Relaxed surfaces of SrK3CaY3Mn4O16 (P-1)

Miller indices refer to the conventional cell with roughly a = 7.5 Å, b = 7.5 Å, c = 12.4 Å, alpha = 90.0°, beta = 90.0°, gamma = 89.5°. A slab's termination, or an adsorbate's site, needn't be the most stable one. Unless it was free, the lattice is the bulk crystal's, which may come from another functional.

A (001) slab (2 Ca, 6 K, 8 Mn, 32 O, 2 Sr and 6 Y atoms, net moment 24 μB), relaxed in r2SCAN:
56
Lattice="7.4997 0 0 0.0594 7.4991 0 0 0 25.5193" pbc="T T F"
K 0.98 2.846 7.713
K 4.698 2.798 7.747
K 4.754 6.62 7.707
O 2.641 0.802 7.98
O 6.724 0.905 7.983
O 6.612 4.735 7.971
O 2.828 4.831 7.98
Sr 0.95 6.539 8.062
Mn 2.794 0.934 9.719
Mn 6.571 0.956 9.741
Mn 2.86 4.701 9.729
Mn 6.58 4.688 9.725
O 4.671 0.946 9.825
O 2.831 2.809 9.878
O 0.971 4.699 9.92
O 6.578 2.826 10.032
O 6.614 6.564 9.951
O 0.938 0.95 10.144
O 4.721 4.703 10.067
O 2.855 6.564 10.105
Y 1.018 2.912 11.444
Y 4.785 6.673 11.437
Y 4.662 2.762 11.465
Ca 0.928 6.482 11.52
O 6.287 0.903 11.802
O 3.041 1.095 11.904
O 2.77 4.45 11.86
O 6.677 4.711 11.891
O 0.886 2.778 13.628
O 4.522 6.394 13.616
O 4.794 3.039 13.659
O 1.277 6.587 13.717
Ca 6.635 1.007 13.999
Y 2.778 0.816 14.082
Y 6.545 4.577 14.075
Y 2.902 4.727 14.055
O 4.708 0.925 15.414
O 6.626 6.539 15.375
O 2.842 2.786 15.452
O 0.986 4.663 15.487
O 0.949 0.925 15.568
O 6.592 2.79 15.599
O 4.732 4.68 15.641
O 2.893 6.543 15.694
Mn 0.983 2.801 15.794
Mn 4.703 2.788 15.79
Mn 0.992 6.533 15.778
Mn 4.769 6.555 15.8
Sr 6.613 0.95 17.458
O 4.735 2.658 17.54
O 0.952 2.754 17.548
O 0.84 6.584 17.537
O 4.922 6.687 17.539
K 2.809 0.869 17.813
K 6.583 4.643 17.806
K 2.866 4.691 17.772

A (1-10) slab (4 Ca, 12 K, 16 Mn, 64 O, 4 Sr and 12 Y atoms, net moment 48 μB), relaxed in r2SCAN with the first 48 atoms held:
112
Lattice="10.6479 0 0 -0.002 12.3801 0 0 0 26.1397" pbc="T T F"
O 0.089 7.632 11.629
O 5.109 11.41 11.601
O 2.398 0.856 11.722
O 7.897 0.872 11.736
Sr 5.4 4.866 11.746
K 2.691 7.402 11.728
Mn 5.335 9.342 11.74
Mn 0.016 9.382 11.734
Y 2.781 11.063 11.719
Y 8.092 11.071 11.725
Y 0.072 1.299 11.75
Ca 5.421 1.252 11.759
Mn 2.697 3.022 11.763
Mn 7.995 3.023 11.762
O 2.901 4.753 11.766
O 7.97 4.77 11.763
K 0.04 4.965 11.783
K 8.05 7.417 11.753
O 5.408 7.539 11.859
O 10.417 11.491 11.854
O 6.661 9.756 13.045
O 3.986 2.628 13.094
O 9.308 2.676 13.084
O 6.647 2.84 13.078
O 1.336 2.867 13.071
O 3.999 9.544 13.062
O 9.31 9.517 13.069
O 1.339 9.709 13.055
O 0.229 0.894 14.285
O 5.238 4.845 14.28
Y 2.555 1.313 14.415
Y 7.866 1.321 14.42
Mn 5.311 3.042 14.4
Mn 10.63 3.002 14.406
K 2.596 4.968 14.386
K 7.956 4.982 14.412
K 10.607 7.419 14.357
Sr 5.247 7.519 14.394
O 2.676 7.615 14.377
O 7.745 7.631 14.374
Mn 2.652 9.362 14.378
Mn 7.949 9.363 14.377
Ca 5.226 11.133 14.381
Y 10.574 11.086 14.389
O 2.75 11.512 14.403
O 8.248 11.528 14.417
O 5.537 0.975 14.538
O 10.557 4.753 14.511
O 3.711 2.598 8.028
O 9.091 2.662 8.032
O 9.532 9.527 7.983
O 4.28 9.712 7.998
K 2.612 4.986 8.665
K 7.861 4.969 8.716
O 2.416 7.842 8.706
K 5.297 7.399 8.847
O 10.546 4.784 8.946
O 5.685 0.972 9.041
Sr 10.631 7.51 9.049
O 8.049 7.632 8.973
Mn 5.06 2.907 9.11
Mn 10.406 3.05 9.125
O 5.166 4.649 9.102
Mn 8.196 9.354 9.092
Mn 2.907 9.471 9.062
Ca 10.474 11.179 9.214
O 0.245 1.006 9.273
Y 2.508 1.264 9.325
Y 7.909 1.274 9.314
Y 5.322 11.188 9.286
O 7.981 11.453 9.307
O 2.99 11.515 9.403
O 6.558 9.58 10.33
O 1.243 9.744 10.332
O 6.729 2.889 10.382
O 1.415 2.959 10.382
O 4.045 2.543 10.541
O 3.875 9.35 10.548
O 9.236 9.534 10.528
O 9.383 2.695 10.555
O 1.411 2.85 15.612
O 6.771 3.034 15.592
O 1.263 9.69 15.584
O 6.602 9.842 15.599
O 9.403 2.64 15.808
O 4.089 2.804 15.809
O 9.231 9.426 15.758
O 3.917 9.496 15.758
O 7.656 0.87 16.737
O 2.666 0.931 16.833
Y 2.737 11.111 16.826
Y 8.138 11.121 16.815
Ca 0.172 1.205 16.925
Y 5.324 1.196 16.854
O 10.401 11.378 16.866
Mn 2.45 3.03 17.048
O 5.481 7.736 17.038
Mn 0.241 9.334 17.014
Mn 5.587 9.478 17.03
Mn 7.74 2.914 17.078
Sr 0.015 4.874 17.091
O 4.962 11.412 17.099
O 2.598 4.752 17.167
O 0.101 7.6 17.194
K 5.349 4.985 17.292
O 8.23 4.542 17.434
K 2.785 7.416 17.424
K 8.035 7.399 17.475
O 6.366 2.672 18.142
O 1.555 9.722 18.107
O 6.936 9.786 18.111
O 1.114 2.858 18.157

A (010) slab (4 Ca, 12 K, 16 Mn, 64 O, 4 Sr and 12 Y atoms, net moment 48 μB), relaxed in r2SCAN with the first 54 atoms held:
112
Lattice="7.4997 0 0 -0.0021 12.3801 0 0 0 28.9991" pbc="T T F"
Ca 0.914 1.253 11.617
Sr 0.937 4.867 11.622
O 2.866 2.618 11.683
O 6.613 2.841 11.69
K 4.744 4.982 11.715
O 0.85 7.54 11.697
Mn 0.986 9.343 11.663
Mn 4.772 9.363 11.695
O 2.882 9.463 11.667
O 6.625 9.757 11.656
O 1.243 11.411 11.724
Y 4.803 1.321 11.785
O 4.92 7.631 11.836
O 2.696 4.755 13.396
Y 2.813 11.065 13.448
O 6.374 0.975 13.509
Mn 2.844 3.023 13.538
O 6.766 4.846 13.536
K 2.872 7.404 13.517
O 1.003 9.546 13.543
O 4.75 9.768 13.549
O 0.992 2.63 13.576
O 4.735 2.923 13.565
Mn 6.631 3.043 13.569
Sr 6.679 7.519 13.61
Ca 6.703 11.133 13.615
O 3.085 0.858 13.72
O 4.789 7.634 15.279
Y 4.717 1.301 15.378
O 6.638 2.72 15.441
O 2.889 2.869 15.425
K 4.716 4.968 15.424
O 1.016 7.616 15.408
Mn 1.033 9.363 15.426
Mn 4.766 9.384 15.405
O 6.649 9.561 15.412
O 2.896 9.711 15.412
O 0.945 11.514 15.375
Y 1.078 1.315 15.521
K 1.067 4.969 15.471
O 4.856 11.493 15.664
O 2.82 0.896 17.067
Y 6.598 11.074 17.21
O 4.78 2.678 17.32
O 1.027 2.829 17.319
Mn 2.91 3.005 17.326
Mn 6.643 3.026 17.306
O 6.659 4.773 17.323
K 2.96 7.422 17.308
K 6.608 7.42 17.26
O 4.787 9.52 17.307
O 1.038 9.669 17.291
O 6.731 0.875 17.357
Y 2.959 11.088 17.353
K 1.014 5.006 7.728
O 1.024 7.701 7.742
O 4.684 7.704 7.697
O 2.865 2.692 7.846
K 4.695 4.998 7.83
O 6.602 2.591 7.883
O 6.608 9.649 7.856
O 2.846 9.721 7.886
Mn 0.995 9.362 7.997
Mn 4.714 9.363 7.981
Y 1.015 1.299 8.213
Y 4.713 1.274 8.247
O 0.927 11.597 8.331
O 4.756 11.553 8.29
K 6.584 7.419 9.641
O 2.862 0.935 9.679
O 6.673 4.774 9.68
Y 6.574 11.062 9.672
O 0.972 2.79 9.841
Mn 2.854 3.003 9.774
Mn 6.6 3.024 9.758
O 2.776 4.762 9.793
K 2.885 7.422 9.752
O 0.981 9.549 9.795
O 4.741 9.493 9.788
Y 2.873 11.072 9.805
O 6.533 0.917 9.888
O 4.727 2.81 9.863
O 4.524 11.512 11.531
O 2.885 4.759 17.437
O 4.589 11.471 19.068
O 2.909 2.704 19.177
O 6.667 2.912 19.187
Sr 1.029 4.85 19.185
K 4.785 4.97 19.246
O 2.937 9.426 19.173
O 6.679 9.719 19.153
O 1.28 11.369 19.211
Ca 0.976 1.262 19.264
O 0.908 7.527 19.341
Mn 1.047 9.363 19.254
Mn 4.826 9.364 19.267
Y 4.842 1.323 19.386
O 4.969 7.609 19.444
O 6.577 0.958 20.757
Y 2.942 11.122 20.751
O 3.064 0.839 20.869
Ca 6.722 11.168 20.901
Mn 2.894 3.02 20.954
Mn 6.684 3.076 20.966
O 2.794 4.743 20.981
O 6.791 4.874 21.049
Sr 6.728 7.468 21.021
O 1.04 2.772 21.135
O 4.799 2.906 21.127
O 1.04 9.598 21.133
O 4.822 9.732 21.117
K 2.941 7.409 21.178

A (010) slab (4 Ca, 12 K, 16 Mn, 64 O, 4 Sr and 12 Y atoms, net moment 48 μB), relaxed in r2SCAN with the first 52 atoms held:
112
Lattice="7.4997 0 0 -0.0021 12.3801 0 0 0 29.1547" pbc="T T F"
O 6.374 0.975 11.72
Mn 2.844 3.023 11.749
O 6.766 4.846 11.747
K 2.872 7.404 11.729
O 0.992 2.63 11.788
O 4.735 2.923 11.777
Mn 6.631 3.043 11.781
Sr 6.679 7.519 11.822
O 1.003 9.546 11.754
O 4.75 9.768 11.76
Ca 6.703 11.133 11.827
O 3.085 0.858 11.932
O 4.789 7.634 13.491
Y 4.717 1.301 13.59
O 2.889 2.869 13.637
K 4.716 4.968 13.636
O 1.016 7.616 13.62
Mn 1.033 9.363 13.638
Mn 4.766 9.384 13.617
O 6.649 9.561 13.624
O 2.896 9.711 13.623
O 0.945 11.514 13.586
Y 1.078 1.315 13.733
O 6.638 2.72 13.652
K 1.067 4.969 13.683
O 4.856 11.493 13.876
O 2.82 0.896 15.279
Y 6.598 11.074 15.422
O 4.78 2.678 15.532
O 1.027 2.829 15.531
Mn 2.91 3.005 15.538
Mn 6.643 3.026 15.517
O 6.659 4.773 15.535
K 2.96 7.422 15.519
K 6.608 7.42 15.472
O 4.787 9.52 15.518
O 1.038 9.669 15.502
O 6.731 0.875 15.568
Y 2.959 11.088 15.565
O 2.887 4.755 15.664
O 4.59 11.531 17.223
Ca 0.973 1.256 17.328
Sr 0.997 4.87 17.333
O 2.926 2.621 17.394
O 6.673 2.844 17.4
K 4.804 4.985 17.426
O 0.91 7.543 17.408
Mn 1.045 9.346 17.374
Mn 4.832 9.366 17.405
O 2.941 9.466 17.378
O 6.684 9.76 17.367
O 1.302 11.414 17.434
K 6.589 7.408 7.782
O 0.968 2.734 7.929
K 2.934 7.391 7.938
O 4.778 9.719 7.946
O 4.758 2.768 7.998
O 6.682 4.739 7.954
O 0.967 9.746 7.953
Mn 2.855 2.94 8.119
Mn 6.617 3.03 8.108
O 2.789 4.677 8.052
O 2.924 0.855 8.203
Y 2.877 11.148 8.318
Y 6.594 11.076 8.275
O 6.537 0.766 8.409
Ca 0.939 1.263 9.773
Sr 0.97 4.868 9.758
K 4.744 4.964 9.824
O 0.865 7.531 9.785
Mn 1.001 9.334 9.825
O 4.563 11.453 9.844
Y 4.792 1.308 9.867
O 2.851 2.692 9.91
O 6.654 2.889 9.892
O 4.917 7.633 9.882
O 2.881 9.447 9.886
Mn 4.765 9.38 9.855
O 1.199 11.387 9.943
O 6.635 9.683 9.954
O 2.702 4.76 11.613
Y 2.825 11.066 11.735
Y 4.851 1.323 17.42
O 4.974 7.629 17.541
O 6.477 1.002 19.211
O 1.04 2.706 19.201
O 4.825 9.697 19.245
O 3.113 0.936 19.311
O 4.795 2.943 19.269
Mn 2.911 3.009 19.3
Mn 6.675 3.055 19.33
O 2.759 4.756 19.273
K 2.932 7.425 19.33
O 1.022 9.501 19.263
Y 2.884 11.082 19.288
O 6.81 4.858 19.369
Sr 6.706 7.522 19.397
Ca 6.737 11.127 19.381
O 1.139 11.623 20.746
Y 4.799 1.242 20.837
Y 1.082 1.313 20.88
Mn 1.059 9.359 21.047
Mn 4.82 9.449 21.036
O 4.752 11.534 20.952
O 4.887 7.712 21.103
O 6.708 2.643 21.201
O 2.898 2.67 21.209
K 4.741 4.999 21.217
O 0.993 7.651 21.201
O 2.918 9.621 21.157
O 6.708 9.655 21.225
K 1.087 4.981 21.373

A (100) slab (4 Ca, 12 K, 16 Mn, 64 O, 4 Sr and 12 Y atoms, net moment 48 μB), relaxed in r2SCAN with the first 52 atoms held:
112
Lattice="7.4993 0 0 -0.005 12.3801 0 0 0 29.094" pbc="T T F"
O 4.74 2.718 11.741
O 0.992 2.839 11.735
Mn 6.612 3.041 11.733
O 2.857 4.77 11.733
Sr 6.569 7.517 11.684
O 4.766 9.558 11.728
O 1.023 9.755 11.722
Ca 6.562 11.131 11.66
Mn 2.876 3.023 11.75
K 2.92 7.416 11.783
Y 2.968 11.071 11.793
O 6.675 0.974 11.99
O 0.857 7.63 13.429
Y 0.912 1.32 13.546
O 4.528 11.491 13.523
O 2.876 2.675 13.613
O 6.631 2.921 13.629
K 0.981 4.981 13.604
O 4.915 7.632 13.587
Mn 0.999 9.362 13.575
Mn 4.788 9.382 13.611
O 2.887 9.517 13.605
O 6.644 9.767 13.612
Y 4.819 1.299 13.661
K 4.772 4.965 13.662
O 1.183 11.527 13.815
O 6.49 0.857 15.28
K 2.901 7.419 15.432
Y 2.854 11.085 15.433
O 1.028 2.618 15.482
O 4.786 2.867 15.489
Mn 2.884 3.002 15.483
Mn 6.673 3.022 15.519
O 2.758 4.752 15.507
K 6.692 7.403 15.49
O 1.042 9.463 15.465
O 4.796 9.709 15.481
Y 6.76 11.064 15.548
O 3.145 0.893 15.571
O 6.815 4.754 15.665
O 0.997 11.41 17.104
Y 4.704 1.313 17.301
K 4.753 4.968 17.311
Mn 4.797 9.362 17.344
Ca 1.11 1.253 17.434
O 6.65 2.629 17.372
O 2.907 2.826 17.366
Sr 1.104 4.867 17.41
O 4.815 7.614 17.361
Mn 1.061 9.343 17.361
O 6.68 9.545 17.359
O 2.932 9.666 17.353
K 6.637 7.379 7.77
O 0.978 2.672 7.912
O 4.733 2.817 7.931
O 2.722 4.713 7.94
K 2.867 7.4 7.852
O 1.004 9.642 7.888
O 4.748 9.768 7.925
O 6.742 4.692 8.023
Mn 2.832 2.996 8.063
Mn 6.634 2.973 8.099
O 2.963 0.826 8.267
O 6.477 0.794 8.283
Y 2.854 11.112 8.283
Y 6.647 11.099 8.267
Y 4.688 1.315 9.717
K 4.713 4.956 9.731
O 4.814 7.596 9.733
O 1.002 11.376 9.716
Ca 1.032 1.258 9.834
Sr 1.013 4.853 9.815
O 0.927 7.531 9.836
Mn 0.999 9.342 9.797
Mn 4.747 9.343 9.789
O 6.613 2.735 9.885
O 2.852 2.848 9.853
O 2.873 9.549 9.892
O 6.619 9.562 9.882
O 4.676 11.457 9.918
O 6.645 4.853 11.6
O 2.814 0.877 11.689
O 4.858 11.507 17.405
O 1.027 7.531 17.494
O 2.996 0.927 19.176
O 1.054 2.822 19.212
O 4.799 2.835 19.202
O 4.821 9.536 19.241
O 1.06 9.649 19.209
Mn 2.926 3.041 19.305
Mn 6.673 3.042 19.297
O 6.745 4.853 19.258
Sr 6.66 7.531 19.279
Ca 6.641 11.126 19.26
O 6.671 1.008 19.378
O 2.858 4.788 19.361
K 2.96 7.428 19.363
Y 2.984 11.069 19.377
Y 1.026 1.285 20.827
Y 4.818 1.272 20.812
O 1.196 11.59 20.811
O 4.71 11.558 20.827
Mn 1.039 9.411 20.995
Mn 4.841 9.388 21.031
O 0.93 7.692 21.071
O 2.925 2.616 21.169
O 6.668 2.742 21.206
K 4.806 4.984 21.242
O 4.95 7.671 21.154
O 2.94 9.567 21.163
O 6.695 9.712 21.182
K 1.035 5.005 21.324

A (100) slab (4 Ca, 12 K, 16 Mn, 64 O, 4 Sr and 12 Y atoms, net moment 48 μB), relaxed in r2SCAN with the first 54 atoms held:
112
Lattice="7.4993 0 0 -0.005 12.3801 0 0 0 28.9603" pbc="T T F"
K 2.842 7.418 11.615
O 0.982 9.461 11.649
Y 2.794 11.084 11.616
O 0.969 2.616 11.666
O 4.727 2.866 11.672
Mn 2.825 3.001 11.667
Mn 6.614 3.021 11.702
O 2.698 4.751 11.69
K 6.632 7.401 11.673
O 4.737 9.707 11.664
Y 6.701 11.062 11.731
O 3.085 0.892 11.754
O 6.756 4.752 11.849
O 0.938 11.409 13.288
Y 4.645 1.312 13.484
O 2.847 2.825 13.549
K 4.694 4.966 13.494
O 4.756 7.613 13.544
Mn 1.002 9.342 13.545
Mn 4.738 9.36 13.527
O 6.621 9.543 13.542
O 2.873 9.665 13.537
Ca 1.051 1.251 13.618
O 6.59 2.627 13.555
Sr 1.044 4.865 13.594
O 4.789 11.511 13.615
O 0.969 7.539 13.681
O 2.825 0.872 15.346
O 6.644 4.844 15.28
Ca 6.562 11.131 15.343
O 4.74 2.718 15.423
O 0.992 2.839 15.418
Mn 2.876 3.023 15.433
Mn 6.612 3.041 15.415
O 2.857 4.77 15.416
Sr 6.569 7.517 15.367
O 4.766 9.558 15.411
O 1.023 9.755 15.405
K 2.92 7.416 15.466
Y 2.968 11.071 15.476
O 6.675 0.974 15.673
O 0.857 7.63 17.112
Y 0.912 1.32 17.229
O 4.528 11.491 17.206
Y 4.819 1.299 17.344
O 2.876 2.675 17.296
O 6.631 2.921 17.312
K 0.981 4.981 17.287
K 4.772 4.965 17.345
O 4.915 7.632 17.27
Mn 0.999 9.362 17.258
Mn 4.788 9.382 17.294
O 2.887 9.517 17.288
O 6.644 9.767 17.295
O 2.865 4.738 7.805
O 6.524 4.893 7.828
K 2.838 7.4 7.78
O 4.704 9.648 7.818
O 0.956 9.762 7.844
O 4.707 2.781 7.903
O 0.918 2.853 7.878
Sr 6.513 7.423 7.946
Mn 2.837 3.061 8.014
Mn 6.556 3.158 8.034
Ca 6.533 11.152 8.041
O 2.755 0.855 8.188
Y 2.822 11.129 8.216
O 6.578 0.914 8.345
O 0.799 7.612 9.488
Y 0.888 1.33 9.629
O 4.853 7.625 9.614
K 0.978 4.979 9.719
Mn 0.94 9.368 9.687
Mn 4.722 9.403 9.701
O 4.482 11.441 9.738
Y 4.756 1.308 9.755
O 2.828 2.769 9.804
O 6.584 2.96 9.814
K 4.673 4.97 9.843
O 2.83 9.462 9.792
O 6.589 9.735 9.797
O 1.155 11.469 9.932
O 6.422 0.855 11.476
O 1.191 11.528 17.484
O 6.458 0.914 19.028
K 2.94 7.413 19.117
O 1.029 9.422 19.146
O 3.131 0.942 19.222
O 1.024 2.647 19.164
O 4.784 2.92 19.168
K 6.636 7.403 19.242
O 4.785 9.613 19.156
Y 2.858 11.074 19.205
Mn 2.891 2.98 19.259
Mn 6.673 3.015 19.273
O 2.76 4.758 19.346
Y 6.726 11.053 19.331
O 6.814 4.77 19.473
O 1.035 11.468 20.615
Y 4.791 1.254 20.744
O 4.858 11.528 20.772
Ca 1.081 1.231 20.92
Mn 1.057 9.225 20.926
Mn 4.776 9.321 20.946
Sr 1.1 4.96 21.014
O 6.657 2.62 21.116
O 2.909 2.735 21.142
O 1.089 7.49 21.133
O 6.695 9.53 21.082
O 2.906 9.602 21.057
K 4.775 4.982 21.18
O 4.748 7.645 21.155

A (021) slab (6 Ca, 18 K, 24 Mn, 96 O, 6 Sr and 18 Y atoms, net moment 72 μB), relaxed in r2SCAN with the first 76 atoms held:
168
Lattice="7.4997 0 0 0.0552 25.8739 0 0 0 27.4692" pbc="T T F"
O 4.858 2.208 11.527
O 2.887 8.126 11.604
O 6.651 0.285 11.847
O 2.898 0.429 11.802
O 6.684 13.41 11.783
Mn 1.035 0.1 11.917
Mn 4.768 0.115 11.891
Mn 1.045 13.016 11.909
Mn 4.832 13.044 11.934
O 2.941 13.132 11.879
Mn 2.901 19.359 11.947
O 1.027 6.244 12.034
Mn 2.91 6.414 11.99
Mn 6.643 6.429 11.964
O 4.792 19.271 12.002
Mn 6.688 19.387 11.972
O 4.78 6.1 12.079
O 1.049 18.994 12.098
O 4.846 24.277 12.277
O 2.82 4.321 12.354
O 1.074 24.297 12.406
O 0.91 11.3 12.464
O 6.431 17.391 12.513
O 6.731 4.385 12.637
O 4.979 11.427 12.571
O 3.143 17.34 12.749
Y 6.6 2.255 13.128
Y 2.872 15.181 13.118
Sr 0.997 8.72 13.168
K 4.804 8.857 13.223
K 1.125 21.782 13.234
K 4.773 21.767 13.189
Y 2.961 2.31 13.261
Ca 6.762 15.295 13.259
O 1.04 0.934 13.613
O 1.062 13.754 13.65
O 4.81 13.969 13.591
O 4.789 0.796 13.671
O 6.673 6.8 13.82
O 2.946 19.759 13.798
O 2.926 6.585 13.878
O 6.695 19.621 13.856
Ca 0.973 5.259 14.211
K 2.932 11.697 14.246
Y 4.774 18.244 14.208
K 6.666 24.646 14.235
Sr 6.739 11.835 14.301
Y 1.135 18.299 14.341
K 3.017 24.661 14.28
Y 4.863 5.374 14.351
O 4.593 3.214 14.72
O 1.004 16.169 14.833
O 2.756 9.127 14.898
O 1.304 3.163 14.956
O 6.826 9.254 15.005
O 4.915 16.233 15.115
O 6.717 22.131 15.063
O 2.944 22.151 15.192
O 6.686 1.561 15.371
O 6.708 14.311 15.435
O 2.956 14.454 15.39
Mn 1.047 1.167 15.497
Mn 4.834 1.195 15.522
O 2.943 1.283 15.467
Mn 2.904 7.511 15.535
Mn 1.092 14.126 15.505
Mn 4.826 14.14 15.479
O 4.794 7.423 15.591
Mn 6.69 7.538 15.56
O 1.085 20.269 15.623
Mn 2.967 20.44 15.579
Mn 6.7 20.454 15.552
O 1.051 7.145 15.686
O 4.837 20.125 15.667
O 4.848 12.428 15.866
O 2.878 18.346 15.942
O 6.878 12.377 8.04
O 1.019 0.825 8.059
O 2.597 12.349 8.081
O 3.222 25.086 8.068
O 6.394 25.146 8.063
Mn 4.696 12.077 8.237
O 4.623 14.05 8.215
Mn 0.985 24.848 8.328
O 4.716 10.373 8.455
Mn 0.976 11.827 8.489
Mn 4.813 24.695 8.575
O 0.873 23.065 8.83
O 0.996 10.241 8.899
O 4.915 23.161 9.177
Y 2.624 1.214 9.543
O 2.957 3.294 9.531
K 1.029 7.645 9.497
K 4.744 7.751 9.468
K 4.753 20.569 9.537
Ca 6.797 1.112 9.607
Y 6.369 14.213 9.563
O 6.598 16.273 9.593
Y 3.02 14.022 9.743
Sr 0.983 20.608 9.686
O 4.724 -0.002 9.937
O 0.99 12.849 9.968
O 4.731 12.516 10.138
O 1.024 25.428 10.133
O 2.915 5.852 10.234
O 6.707 18.873 10.218
O 6.645 5.482 10.253
O 2.93 18.496 10.252
K 6.49 10.57 10.572
Y 1.214 4.319 10.727
Y 4.564 4.274 10.734
K 3.021 10.552 10.683
Ca 0.851 17.171 10.681
K 2.857 23.519 10.702
Y 4.994 17.262 10.756
Sr 6.82 23.57 10.792
O 0.872 2.131 11.118
O 4.514 15.074 11.094
O 1.387 15.039 11.327
O 2.75 20.992 11.275
O 6.663 8.094 11.399
O 6.842 21.154 11.437
O 0.948 25.274 16.032
O 6.348 5.515 16.142
O 1.073 12.461 16.07
O 5.041 25.436 16.194
O 3.221 5.48 16.375
O 6.863 18.424 16.351
Y 2.741 3.293 16.714
Y 6.521 16.235 16.742
Y 3.172 16.28 16.735
Sr 0.97 22.858 16.677
Ca 6.884 3.383 16.788
K 4.715 10.002 16.786
K 4.934 22.91 16.767
K 1.245 9.984 16.897
O 4.805 2.059 17.217
O 4.82 14.703 17.235
O 1.09 15.072 17.216
O 1.029 1.681 17.252
O 3.004 8.038 17.331
O 6.766 21 17.336
O 6.745 7.706 17.501
O 3.011 20.557 17.532
Y 4.716 6.533 17.726
Sr 6.808 25.82 17.783
O 1.137 4.281 17.877
Y 1.366 6.342 17.906
O 4.778 17.261 17.938
Y 5.111 19.34 17.926
Ca 0.938 19.442 17.862
K 3.037 25.86 17.932
K 2.991 12.804 18.001
K 6.706 12.909 17.972
O 2.876 23.268 18.292
O 6.739 10.313 18.57
O 6.917 23.363 18.639
Mn 2.978 21.733 18.895
Mn 6.76 8.727 18.98
O 3.019 10.181 19.014
Mn 6.806 21.58 19.141
Mn 3.039 8.477 19.232
O 3.112 6.505 19.254
O 0.857 8.177 19.429
O 5.138 8.205 19.389
O 6.716 19.729 19.41
O 1.396 21.282 19.406
O 4.568 21.342 19.401
